Relaxed structures from a DFT study of an O vacancy in a stack of orthorhombic Hf0.5Zr0.5O2 between TiN(111) electrodes

They can include metastable forms and reference structures, such as a clean host or a free molecule. Learned potentials proposed many of the starting structures, and made any amorphous part.

A periodic cell (Hf36N60O143Ti80Zr36, net moment 1.1 μB), relaxed in r2SCAN:
355
Lattice="15.1531 0 0 0 10.5307 0 -2.4378 1.1262 24.9902" pbc="T T T"
Ti 11.775 0.085 -0.002
Ti 8.748 0.152 -0.001
Ti 1.094 2.753 0.044
Ti 4.079 2.848 0.024
Ti 10.157 2.767 0.017
Ti 1.094 8.026 0.041
Ti 4.096 8.114 0.015
Ti 2.661 0.172 0.082
Ti 2.651 5.432 0.073
N 7.176 1.086 1.049
N 10.215 6.297 1
N 1.109 1.021 1.144
N 10.249 1.022 1.087
N 4.148 1.082 1.126
N 13.253 1.053 1.095
N 2.595 3.675 1.143
N 5.64 3.723 1.076
N 8.688 3.697 1.061
N 11.722 3.666 1.065
N 14.737 3.668 1.102
N 1.109 6.29 1.142
N 4.138 6.343 1.123
N 7.169 6.347 1.064
N 13.236 6.298 1.072
N 2.599 8.941 1.146
N 8.688 8.941 1.067
N 11.739 8.918 1.094
N 14.751 8.937 1.125
N 5.649 8.983 1.097
Ti 10.212 4.581 2.244
Ti 8.688 7.189 2.227
Ti 2.616 1.946 2.339
Ti 8.682 1.931 2.267
Ti 11.736 1.93 2.275
Ti 14.742 1.917 2.324
Ti 5.651 1.955 2.271
Ti 13.24 4.537 2.278
Ti 1.112 4.555 2.329
Ti 4.137 4.574 2.325
Ti 7.178 4.557 2.256
Ti 2.614 7.206 2.34
Ti 5.654 7.225 2.264
Ti 11.73 7.193 2.263
Ti 14.741 7.174 2.326
Ti 1.099 9.827 2.332
Ti 4.151 9.838 2.323
Ti 7.177 9.83 2.263
Ti 10.211 9.835 2.301
Ti 13.243 9.8 2.297
N 5.66 0.198 3.515
N 8.703 0.179 3.503
N 11.73 0.168 3.532
N 7.18 2.815 3.498
N 10.214 2.806 3.508
N 13.232 2.804 3.544
N 8.702 5.443 3.486
N 11.721 5.433 3.51
N 5.657 5.456 3.511
N 7.186 8.078 3.498
N 10.215 8.061 3.506
N 13.227 8.062 3.549
N 2.616 0.17 3.572
N 14.741 0.173 3.569
N 1.099 2.804 3.578
N 4.133 2.809 3.556
N 2.616 5.433 3.574
N 14.739 5.433 3.56
N 1.098 8.068 3.577
N 4.136 8.07 3.552
Ti 7.193 1.029 4.714
Ti 8.706 3.69 4.71
Ti 7.179 6.311 4.704
Ti 10.207 6.333 4.743
Ti 8.699 8.95 4.719
Ti 1.113 1.043 4.842
Ti 4.131 1.048 4.791
Ti 13.207 1.028 4.804
Ti 10.21 1.063 4.757
Ti -0.417 3.69 4.787
Ti 2.633 3.692 4.828
Ti 5.649 3.675 4.757
Ti 11.71 3.687 4.782
Ti 1.12 6.309 4.836
Ti 4.131 6.304 4.799
Ti 13.203 6.293 4.788
Ti 11.711 8.947 4.795
Ti -0.414 8.955 4.797
Ti 2.634 8.95 4.822
Ti 5.665 8.953 4.755
N 5.702 1.942 5.937
N 8.701 1.92 5.928
N 10.207 4.538 5.936
N 7.192 4.576 5.872
N 5.673 7.205 5.933
N 8.695 7.181 5.927
N 10.196 9.809 5.938
N 7.184 9.864 5.907
N -0.433 1.923 6.007
N 2.641 1.898 6.015
N 11.72 1.953 5.969
N 4.161 4.539 5.995
N 1.104 4.566 6.007
N 13.183 4.591 6.002
N -0.438 7.188 5.996
N 2.632 7.165 5.999
N 11.712 7.213 5.968
N 1.094 9.829 6.008
N 4.164 9.813 5.96
N 13.174 9.856 6.01
Ti 7.229 2.864 7.013
Ti 5.732 5.427 7.007
Ti 8.687 5.394 7.043
Ti 7.199 8.116 6.99
Ti 5.651 10.736 7.025
Ti 8.696 10.686 7.049
Ti 1.097 2.817 7.145
Ti 4.217 2.788 7.148
Ti 10.216 2.761 7.115
Ti 13.253 2.867 7.104
Ti -0.461 5.425 7.119
Ti 11.635 5.499 7.092
Ti 10.21 8.037 7.113
Ti 1.086 8.081 7.144
Ti 4.2 8.092 7.114
Ti 13.241 8.129 7.098
Ti -0.489 10.689 7.132
Ti 11.617 10.773 7.11
Ti 2.657 5.378 7.176
Ti 2.679 10.622 7.173
O 5.823 9.013 8.133
O 5.848 3.685 8.188
O 7.166 6.355 8.159
O 1.218 1.111 8.35
O -0.555 3.523 8.445
O 8.711 3.619 8.433
O 1.161 6.399 8.366
O -0.573 8.785 8.436
O 4.241 0.93 8.486
O 9.927 1.022 8.493
O 9.956 6.269 8.472
O 8.709 8.819 8.464
Zr 2.68 2.271 9.551
Zr 10.464 4.476 9.575
Zr 0.739 4.729 9.584
Zr 2.62 7.551 9.575
Zr 10.467 9.755 9.572
Zr 0.715 9.991 9.579
Zr 8.1 1.845 9.725
Zr 13.126 1.72 9.832
Zr 4.929 4.428 9.84
Zr 13.09 7.01 9.835
Zr 8.107 7.107 9.781
Zr 4.835 9.654 9.786
O 6.67 0.589 10.607
O 6.645 3.166 10.716
O 11.739 3.194 10.708
O 6.655 5.838 10.699
O 6.613 8.435 10.701
O 11.708 8.455 10.717
O 11.717 0.556 10.819
O 11.703 5.82 10.82
O 1.783 0.726 11.005
O 1.38 3.277 10.983
O -0.815 5.549 11.044
O 1.767 5.986 11.036
O 1.318 8.559 11.025
O 9.203 3.119 11.115
O 9.172 5.765 11.078
O -0.806 10.803 11.081
O 9.182 11.026 11.08
O 4.011 2.91 11.16
O 9.171 8.364 11.19
O 3.954 8.163 11.252
O -1.115 2.796 11.455
O 13.999 8.044 11.474
O 4.386 5.431 11.639
O 4.384 10.704 11.588
Hf 7.74 9.742 11.931
Hf 5.54 1.797 12.001
Hf 10.58 1.839 12.042
Hf 12.905 4.41 12.048
Hf 7.743 4.465 11.956
Hf 5.514 7.079 12.022
Hf 10.579 7.089 12.085
Hf 12.899 9.672 12.055
Hf 0.487 1.791 12.207
Hf 2.71 4.448 12.175
Hf 0.469 7.061 12.223
Hf 2.707 9.706 12.158
O 6.891 0.649 13.232
O 11.906 0.607 13.318
O 11.527 3.247 13.3
O 6.45 3.302 13.255
O 6.899 5.928 13.27
O 11.9 5.868 13.319
O 11.515 8.52 13.302
O 6.464 8.565 13.255
O 1.439 3.165 13.477
O 1.772 5.797 13.505
O 1.433 8.43 13.495
O 1.773 11.066 13.492
O 8.845 3.983 13.726
O 9.543 1.363 13.779
O 9.525 6.609 13.817
O 8.848 9.271 13.755
O -0.603 1.276 13.923
O 4.535 1.408 13.899
O -1.248 3.97 13.873
O 3.786 3.96 13.935
O -0.608 6.539 13.937
O 4.545 6.672 13.941
O -1.254 9.234 13.88
O 3.781 9.228 13.939
Zr 7.862 2.245 14.555
Zr 12.904 2.2 14.624
Zr 10.479 4.796 14.627
Zr 5.478 4.865 14.566
Zr 7.837 7.517 14.557
Zr 12.892 7.465 14.631
Zr 5.46 10.137 14.554
Zr 10.501 10.115 14.59
Zr 2.852 2.172 14.729
Zr 2.841 7.44 14.733
Zr 0.401 4.791 14.766
Zr 0.404 10.059 14.755
O 6.585 3.498 15.849
O 6.488 8.766 15.848
O 6.87 0.86 15.852
O 11.881 0.856 15.904
O 11.522 3.467 15.904
O 6.88 6.128 15.866
O 11.879 6.11 15.901
O 11.522 8.759 15.881
O 1.777 0.865 16.015
O 1.452 3.484 16.04
O 1.78 6.129 16.023
O 1.434 8.753 16.046
O 8.894 8.105 16.335
O 9.464 10.781 16.349
O -1.214 2.812 16.408
O 3.868 2.829 16.44
O 4.468 5.429 16.373
O 9.502 5.405 16.398
O -1.229 8.066 16.422
O 4.45 10.709 16.359
O -0.611 5.442 16.5
O 3.833 8.085 16.456
O -0.617 10.71 16.491
Hf 5.528 1.898 17.107
Hf 10.518 1.924 17.126
Hf 5.509 7.17 17.101
Hf 10.53 7.177 17.133
Hf 7.829 9.805 17.122
Hf 2.821 4.549 17.223
Hf 12.874 4.524 17.179
Hf 7.835 4.55 17.157
Hf 2.817 9.814 17.22
Hf 12.867 9.792 17.172
Hf 0.431 1.9 17.264
Hf 0.429 7.167 17.272
O 6.499 3.251 18.412
O 11.517 3.273 18.445
O 6.834 5.891 18.444
O 11.869 5.905 18.449
O 6.499 8.515 18.417
O 11.513 8.528 18.432
O 6.835 11.151 18.439
O 1.754 5.821 18.528
O 1.756 11.09 18.521
O 11.856 11.165 18.452
O 1.448 3.192 18.593
O 1.449 8.461 18.599
O 4.448 1.353 18.782
O 4.438 6.622 18.775
O 9.481 1.399 18.859
O -1.253 3.989 18.919
O 3.832 3.966 18.928
O 8.856 3.997 18.908
O 9.476 6.638 18.859
O 3.836 9.238 18.928
O -1.257 9.258 18.918
O 8.852 9.277 18.875
O -0.616 1.354 19.007
O -0.612 6.621 19.017
Zr 7.846 2.234 19.725
Zr 12.875 2.25 19.726
Zr 5.453 4.878 19.677
Zr 10.495 4.899 19.702
Zr 7.847 7.488 19.706
Zr 12.871 7.52 19.723
Zr 5.447 10.154 19.686
Zr 10.476 10.159 19.707
Zr 2.889 2.168 19.778
Zr 0.393 4.817 19.797
Zr 2.899 7.436 19.783
Zr 0.393 10.083 19.791
O 1.705 0.959 21.041
O 6.441 3.559 21
O 11.422 3.553 21.064
O 4.203 5.791 21.114
O 1.713 6.223 21.056
O 6.774 6.162 21.102
O 11.887 6.182 21.066
O 6.433 8.798 21.061
O 11.448 8.828 21.052
O 4.185 11.052 21.123
O 6.742 11.439 21.095
O 11.906 11.453 21.089
O 1.416 3.598 21.246
O 1.406 8.862 21.247
O 8.932 8.218 21.326
O -1.256 2.981 21.411
O 3.88 3.102 21.426
O 9.407 5.635 21.373
O -1.248 8.245 21.411
O 3.873 8.355 21.432
O 9.419 10.928 21.354
O 8.857 2.94 21.461
O -0.71 5.529 21.491
O -0.699 10.796 21.489
Hf 7.898 9.814 22.117
Hf 0.289 1.945 22.179
Hf 5.341 2.005 22.213
Hf 7.884 4.627 22.166
Hf 2.856 4.748 22.238
Hf 0.281 7.196 22.192
Hf 5.356 7.239 22.221
Hf 2.838 9.979 22.225
Hf 10.491 2.022 22.267
Hf 12.799 4.647 22.281
Hf 10.475 7.271 22.279
Hf 12.818 9.897 22.26
O 12.206 3.042 23.625
O 4.604 5.687 23.609
O 11.084 5.656 23.587
O 12.225 8.314 23.622
O 10.975 10.953 23.622
O 4.737 11.069 23.639
O 6.348 3.056 23.663
O 1.631 5.754 23.668
O 1.628 11.035 23.656
O 7.769 11.007 23.765
O 0.202 3.056 23.856
O 0.214 8.333 23.858
Ti 10.784 3.93 24.919
Ti 4.728 4.016 24.921
Ti 9.315 6.508 24.915
Ti 6.195 6.581 24.923
Ti 10.841 9.205 24.934
Ti 4.682 9.284 24.919
Ti 3.209 1.302 24.982
Ti 12.326 1.298 24.966
Ti 3.225 6.597 24.965
Ti 12.341 6.57 24.955
Ti 7.795 9.217 24.984

A periodic cell (Hf36N60O143Ti80Zr36, net moment 0.1 μB), relaxed in r2SCAN:
355
Lattice="15.1531 0 0 0 10.5307 0 -2.4378 1.1262 24.9902" pbc="T T T"
Ti 8.749 0.149 -0.001
Ti 11.774 0.082 -0.002
Ti 1.095 2.751 0.043
Ti 4.08 2.845 0.024
Ti 10.157 2.765 0.018
Ti 1.095 8.024 0.041
Ti 4.097 8.112 0.015
Ti 2.662 0.17 0.082
Ti 2.652 5.429 0.073
N 7.177 1.083 1.048
N 10.216 6.296 1.001
N 1.11 1.018 1.144
N 10.25 1.019 1.087
N 13.253 1.05 1.095
N 4.149 1.078 1.126
N 2.596 3.672 1.143
N 5.642 3.719 1.076
N 8.689 3.694 1.064
N 11.723 3.662 1.066
N 14.738 3.664 1.102
N 1.11 6.287 1.141
N 4.139 6.34 1.123
N 7.171 6.343 1.065
N 13.236 6.295 1.072
N 2.6 8.938 1.147
N 8.689 8.939 1.067
N 11.74 8.915 1.094
N 14.752 8.934 1.125
N 5.65 8.98 1.097
Ti 10.213 4.58 2.244
Ti 8.689 7.186 2.227
Ti 2.617 1.943 2.339
Ti 8.684 1.928 2.268
Ti 11.735 1.927 2.276
Ti 14.743 1.914 2.324
Ti 5.651 1.953 2.27
Ti 13.242 4.534 2.277
Ti 1.112 4.551 2.329
Ti 4.138 4.57 2.325
Ti 7.178 4.554 2.257
Ti 2.615 7.203 2.34
Ti 5.655 7.224 2.264
Ti 11.731 7.19 2.263
Ti 14.742 7.172 2.325
Ti 1.1 9.823 2.332
Ti 4.152 9.835 2.325
Ti 7.178 9.826 2.263
Ti 10.213 9.832 2.302
Ti 13.244 9.797 2.296
N 5.661 0.195 3.515
N 8.703 0.176 3.504
N 11.73 0.166 3.532
N 7.181 2.812 3.499
N 10.214 2.802 3.509
N 13.232 2.801 3.544
N 8.703 5.44 3.486
N 11.722 5.43 3.51
N 5.658 5.453 3.511
N 7.187 8.075 3.499
N 10.215 8.058 3.506
N 13.228 8.059 3.549
N 2.617 0.166 3.573
N 14.742 0.17 3.569
N 1.1 2.8 3.578
N 4.134 2.806 3.556
N 2.616 5.43 3.574
N 14.74 5.43 3.56
N 1.098 8.064 3.577
N 4.136 8.067 3.553
Ti 7.193 1.025 4.714
Ti 8.707 3.687 4.711
Ti 7.179 6.307 4.704
Ti 10.208 6.331 4.744
Ti 8.7 8.948 4.72
Ti 1.113 1.039 4.842
Ti 4.132 1.044 4.791
Ti 13.208 1.025 4.803
Ti 10.211 1.06 4.758
Ti -0.416 3.686 4.787
Ti 2.633 3.689 4.828
Ti 5.65 3.671 4.758
Ti 11.711 3.684 4.782
Ti 1.121 6.305 4.837
Ti 4.132 6.301 4.8
Ti 13.203 6.29 4.787
Ti 2.634 8.947 4.822
Ti 5.666 8.949 4.757
Ti 11.711 8.944 4.795
Ti -0.414 8.951 4.797
N 5.702 1.939 5.937
N 8.702 1.916 5.929
N 10.207 4.535 5.936
N 7.193 4.572 5.872
N 5.673 7.202 5.933
N 8.696 7.177 5.927
N 10.196 9.806 5.938
N 7.184 9.861 5.907
N -0.433 1.92 6.007
N 2.641 1.894 6.016
N 11.721 1.949 5.969
N 4.162 4.536 5.995
N 1.104 4.562 6.007
N 13.184 4.588 6.002
N -0.438 7.185 5.995
N 2.632 7.161 6
N 11.713 7.21 5.968
N 1.093 9.825 6.008
N 4.164 9.81 5.961
N 13.174 9.853 6.01
Ti 7.23 2.861 7.014
Ti 5.734 5.423 7.006
Ti 8.687 5.39 7.044
Ti 7.2 8.112 6.991
Ti 5.652 10.734 7.025
Ti 1.096 2.815 7.145
Ti 4.216 2.785 7.147
Ti 10.218 2.757 7.117
Ti 13.253 2.864 7.104
Ti -0.461 5.422 7.117
Ti 11.635 5.496 7.092
Ti 10.211 8.034 7.114
Ti 1.084 8.077 7.146
Ti 4.199 8.088 7.114
Ti 13.241 8.126 7.098
Ti -0.488 10.685 7.132
Ti 8.697 10.681 7.05
Ti 11.618 10.769 7.11
Ti 2.657 5.373 7.178
Ti 2.678 10.616 7.175
O 5.823 9.009 8.133
O 5.848 3.681 8.189
O 7.167 6.352 8.16
O 1.217 1.108 8.351
O -0.553 3.522 8.443
O 8.71 3.617 8.432
O 1.159 6.396 8.368
O -0.573 8.78 8.436
O 4.24 0.93 8.485
O 9.929 1.019 8.492
O 9.957 6.266 8.471
O 8.707 8.818 8.463
Zr 2.682 2.266 9.548
Zr 10.463 4.475 9.576
Zr 0.737 4.727 9.585
Zr 2.623 7.55 9.574
Zr 10.464 9.754 9.572
Zr 0.714 9.989 9.58
Zr 8.099 1.846 9.725
Zr 13.124 1.723 9.832
Zr 4.931 4.432 9.838
Zr 13.089 7.016 9.834
Zr 8.106 7.107 9.781
Zr 4.84 9.654 9.788
O 6.669 0.59 10.609
O 6.645 3.167 10.716
O 11.739 3.195 10.71
O 6.655 5.839 10.7
O 6.612 8.436 10.702
O 11.708 8.456 10.718
O 11.716 0.556 10.819
O 11.703 5.821 10.819
O 1.782 0.725 11.004
O 1.385 3.276 10.98
O -0.815 5.555 11.044
O 1.767 5.984 11.037
O 1.321 8.558 11.024
O 9.203 3.12 11.115
O 9.172 5.766 11.078
O -0.807 10.809 11.081
O 9.181 11.026 11.079
O 4.013 2.914 11.155
O 9.171 8.365 11.188
O 3.955 8.165 11.252
O -1.111 2.803 11.45
O 14.002 8.05 11.473
O 4.385 5.433 11.638
O 4.382 10.707 11.587
Hf 7.74 9.743 11.933
Hf 5.538 1.8 12.001
Hf 10.579 1.84 12.042
Hf 12.904 4.413 12.047
Hf 7.742 4.466 11.957
Hf 5.513 7.08 12.024
Hf 10.578 7.089 12.085
Hf 12.897 9.675 12.055
Hf 0.486 1.792 12.204
Hf 2.711 4.449 12.177
Hf 0.468 7.062 12.221
Hf 2.707 9.707 12.158
O 6.889 0.65 13.233
O 11.906 0.61 13.318
O 11.526 3.249 13.3
O 6.447 3.304 13.255
O 6.899 5.929 13.271
O 11.899 5.87 13.319
O 11.514 8.522 13.302
O 6.463 8.566 13.255
O 1.438 3.167 13.476
O 1.772 5.798 13.504
O 1.431 8.431 13.494
O 1.771 11.067 13.491
O 8.843 3.983 13.727
O 9.54 1.362 13.775
O 9.523 6.609 13.816
O 8.848 9.27 13.756
O -0.604 1.279 13.921
O 4.533 1.409 13.898
O -1.249 3.971 13.873
O 3.785 3.961 13.935
O -0.609 6.54 13.935
O 4.542 6.672 13.941
O -1.256 9.236 13.881
O 3.78 9.228 13.938
Zr 7.864 2.246 14.558
Zr 12.904 2.202 14.624
Zr 10.477 4.798 14.629
Zr 5.478 4.865 14.567
Zr 7.836 7.518 14.558
Zr 12.891 7.466 14.63
Zr 5.459 10.139 14.554
Zr 10.502 10.115 14.59
Zr 2.85 2.173 14.729
Zr 2.84 7.441 14.732
Zr 0.4 4.792 14.765
Zr 0.403 10.06 14.754
O 6.584 3.5 15.85
O 6.486 8.767 15.848
O 6.867 0.86 15.852
O 11.88 0.857 15.902
O 11.522 3.468 15.906
O 6.877 6.129 15.867
O 11.877 6.111 15.901
O 11.52 8.759 15.882
O 1.775 0.866 16.014
O 1.45 3.485 16.039
O 1.779 6.13 16.023
O 1.432 8.754 16.045
O 8.892 8.105 16.337
O 9.461 10.781 16.347
O -1.216 2.813 16.408
O 3.868 2.83 16.439
O 4.468 5.429 16.375
O 9.498 5.406 16.398
O -1.23 8.066 16.421
O 4.447 10.711 16.359
O -0.612 5.443 16.499
O 3.831 8.086 16.456
O -0.618 10.711 16.49
Hf 5.527 1.898 17.107
Hf 10.52 1.922 17.127
Hf 5.506 7.172 17.101
Hf 10.529 7.177 17.134
Hf 7.828 9.804 17.122
Hf 2.82 4.55 17.223
Hf 12.873 4.526 17.179
Hf 7.831 4.554 17.159
Hf 2.815 9.815 17.219
Hf 12.867 9.791 17.172
Hf 0.428 1.9 17.264
Hf 0.428 7.168 17.272
O 6.494 3.254 18.412
O 11.514 3.274 18.446
O 6.832 5.893 18.445
O 11.866 5.906 18.449
O 6.497 8.517 18.418
O 11.511 8.528 18.433
O 6.834 11.153 18.439
O 11.853 11.166 18.449
O 1.752 5.821 18.526
O 1.753 11.091 18.52
O 1.445 3.192 18.592
O 1.447 8.461 18.599
O 4.446 1.354 18.782
O 4.436 6.622 18.775
O 9.48 1.399 18.861
O -1.255 3.989 18.919
O 3.828 3.966 18.929
O 8.852 3.999 18.913
O 9.472 6.638 18.859
O 3.834 9.239 18.927
O -1.259 9.258 18.918
O 8.85 9.276 18.875
O -0.618 1.354 19.008
O -0.614 6.621 19.016
Zr 7.843 2.235 19.723
Zr 12.873 2.251 19.727
Zr 5.45 4.878 19.678
Zr 10.492 4.9 19.704
Zr 7.843 7.488 19.707
Zr 12.869 7.52 19.724
Zr 5.445 10.155 19.686
Zr 10.473 10.159 19.707
Zr 2.887 2.168 19.777
Zr 0.391 4.818 19.797
Zr 2.896 7.436 19.783
Zr 0.391 10.083 19.791
O 1.703 0.958 21.041
O 6.439 3.558 21
O 11.419 3.552 21.064
O 4.199 5.79 21.114
O 1.709 6.222 21.055
O 6.771 6.161 21.106
O 11.885 6.181 21.066
O 6.431 8.798 21.061
O 11.446 8.826 21.052
O 4.184 11.05 21.124
O 6.741 11.439 21.094
O 11.904 11.452 21.087
O 1.414 3.597 21.245
O 1.404 8.861 21.246
O 8.929 8.216 21.327
O -1.258 2.981 21.411
O 3.879 3.101 21.426
O 9.405 5.632 21.375
O -1.251 8.245 21.411
O 3.87 8.354 21.431
O 9.418 10.925 21.355
O 8.854 2.937 21.461
O -0.713 5.528 21.49
O -0.701 10.795 21.49
Hf 7.895 9.812 22.118
Hf 0.287 1.943 22.179
Hf 5.34 2.004 22.213
Hf 7.882 4.622 22.167
Hf 2.853 4.745 22.236
Hf 0.278 7.195 22.191
Hf 5.352 7.239 22.223
Hf 2.837 9.977 22.224
Hf 10.489 2.02 22.266
Hf 12.796 4.646 22.282
Hf 10.474 7.271 22.28
Hf 12.815 9.897 22.261
O 12.206 3.039 23.625
O 4.612 5.686 23.608
O 11.082 5.654 23.587
O 12.225 8.312 23.622
O 10.978 10.949 23.621
O 4.739 11.07 23.64
O 6.35 3.055 23.662
O 1.631 5.752 23.668
O 1.627 11.033 23.655
O 7.771 11.005 23.766
O 0.204 3.053 23.856
O 0.215 8.33 23.858
Ti 10.785 3.928 24.919
Ti 4.73 4.016 24.92
Ti 9.314 6.504 24.914
Ti 6.199 6.576 24.925
Ti 10.841 9.2 24.934
Ti 4.683 9.281 24.917
Ti 3.211 1.299 24.983
Ti 12.326 1.295 24.966
Ti 3.225 6.593 24.967
Ti 12.343 6.567 24.955
Ti 7.795 9.214 24.985
